Relaxed structures: F-43m SiGe(110) on I-42d CuInSe2(110)

2 cells of SiGe(110) on 1 of CuInSe2(110), with [1-12] along [1-11]; the film is strained by +5.0% and +4.6% in the plane and −2.3% along its normal. The learned potential PET-MAD placed the film on the substrate, for up to three pairs of terminations. DFT then relaxed up to 6 Å on each side of the interface, with the rest of the substrate held and the rest of the film rigid, and the same atoms of each slab alone.

The interface (Cu11Ge24H4In11Se22Si24), relaxed in r2SCAN+rVV10:
96
Lattice="7.1032 0 0 -2.3901 6.689 0 0 0 60.48" pbc="T T F"
Se 2.552 0.927 7.772
Se 4.715 4.078 7.939
In -1.908 6.515 8.643
Cu 2.667 3.074 8.66
Cu 3.309 0.126 9.881
Se 1.193 4.343 9.984
In 5.916 3.265 10.086
Se 5.732 0.689 10.216
Se 2.285 0.762 11.985
In 2.359 3.377 12.108
Cu 4.705 6.684 12.092
Se 4.801 4.273 12.243
Se 5.988 0.937 14.033
In 3.552 0 14.157
Cu -1.195 3.345 14.157
Se 1.099 4.08 14.28
Se 4.65 4.08 16.079
In 0 0 16.202
Cu 2.357 3.345 16.202
Se 2.436 0.937 16.326
Se 1.241 4.282 18.124
Cu 3.552 0 18.248
In -1.195 3.345 18.248
Se 5.845 0.735 18.371
Se 2.294 0.735 20.17
Cu 0 0 20.294
In 2.357 3.345 20.294
Se 4.793 4.282 20.417
Se 5.988 0.937 22.216
In 3.552 0 22.339
Cu -1.195 3.345 22.339
Se 1.099 4.08 22.463
Se 4.654 4.076 24.266
In 0.009 0.001 24.368
Cu 2.373 3.315 24.352
Se 2.449 0.922 24.528
Se 1.262 4.286 26.249
In -1.155 3.326 26.405
Cu 3.546 0 26.486
Se 5.859 0.728 26.534
Se 2.323 0.789 28.42
Se 4.708 4.395 28.535
Cu -0.041 0.203 28.572
In 2.142 3.444 28.569
Ge 5.721 1.034 30.31
Si 3.384 0.26 30.49
Si 5.685 3.485 30.543
Ge 0.828 4.491 30.562
Si 6.803 0.283 32.338
Ge 2.04 1.117 32.334
Ge 4.401 4.488 32.349
Si 2.088 3.596 32.406
Si 3.277 0.266 34.265
Ge 5.621 1.11 34.282
Si 5.63 3.601 34.27
Ge 0.863 4.465 34.302
Si 6.833 0.257 36.206
Ge 2.061 1.117 36.206
Si 2.087 3.601 36.206
Ge 4.417 4.462 36.206
Si 3.281 0.257 38.117
Ge 5.612 1.117 38.116
Si 5.638 3.601 38.117
Ge 0.866 4.462 38.116
Si 6.833 0.257 40.027
Ge 2.061 1.117 40.027
Si 2.087 3.601 40.027
Ge 4.417 4.462 40.027
Si 3.281 0.257 41.938
Ge 5.612 1.117 41.937
Si 5.638 3.601 41.938
Ge 0.866 4.462 41.937
Si 6.833 0.257 43.849
Ge 2.061 1.117 43.848
Si 2.087 3.601 43.849
Ge 4.417 4.462 43.848
Si 3.281 0.257 45.759
Ge 5.612 1.117 45.759
Si 5.638 3.601 45.759
Ge 0.866 4.462 45.759
Si 6.832 0.26 47.673
Ge 2.064 1.115 47.671
Si 2.086 3.604 47.673
Ge 4.42 4.46 47.671
Si 3.288 0.253 49.583
Ge 5.606 1.122 49.582
Si 5.645 3.597 49.583
Ge 0.859 4.467 49.582
Si 6.863 0.236 51.431
Ge 2.023 1.143 51.414
Si 2.117 3.58 51.431
Ge 4.379 4.488 51.414
H 2.668 0.687 52.737
H 6.237 0.678 52.714
H 1.49 4.023 52.714
H 5.025 4.031 52.737

The strained slab of F-43m SiGe(110) alone (Ge24H4Si24), relaxed in r2SCAN+rVV10:
52
Lattice="7.1032 0 0 -2.3901 6.689 0 0 0 35.84" pbc="T T F"
Ge 5.608 1.112 6.773
Ge 0.861 4.457 6.772
Si 3.534 0.072 7.491
Si -1.213 3.417 7.49
Si 6.766 0.301 8.742
Si 2.019 3.645 8.742
Ge 1.926 1.208 8.752
Ge 4.282 4.553 8.752
Si 3.278 0.255 10.634
Si 5.634 3.601 10.633
Ge 5.602 1.121 10.676
Ge 0.855 4.465 10.676
Si 6.826 0.26 12.581
Ge 2.054 1.12 12.581
Si 2.08 3.604 12.581
Ge 4.41 4.465 12.581
Si 3.275 0.26 14.492
Ge 5.606 1.12 14.491
Si 5.631 3.604 14.492
Ge 0.859 4.465 14.491
Si 6.826 0.26 16.402
Ge 2.054 1.12 16.402
Si 2.08 3.604 16.402
Ge 4.41 4.465 16.402
Si 3.275 0.26 18.313
Ge 5.606 1.12 18.313
Si 5.631 3.604 18.313
Ge 0.859 4.465 18.313
Si 6.826 0.26 20.224
Ge 2.054 1.12 20.223
Si 2.08 3.604 20.224
Ge 4.41 4.465 20.223
Si 3.275 0.26 22.134
Ge 5.606 1.12 22.134
Si 5.631 3.604 22.134
Ge 0.859 4.465 22.134
Si 6.825 0.262 24.048
Ge 2.057 1.118 24.046
Si 2.079 3.607 24.048
Ge 4.413 4.462 24.046
Si 3.282 0.255 25.958
Ge 5.599 1.125 25.957
Si 5.638 3.6 25.958
Ge 0.852 4.47 25.957
Si 6.856 0.239 27.806
Ge 2.016 1.146 27.79
Si 2.11 3.583 27.806
Ge 4.373 4.491 27.79
H 2.661 0.69 29.113
H 6.23 0.681 29.09
H 1.484 4.026 29.09
H 5.018 4.034 29.113
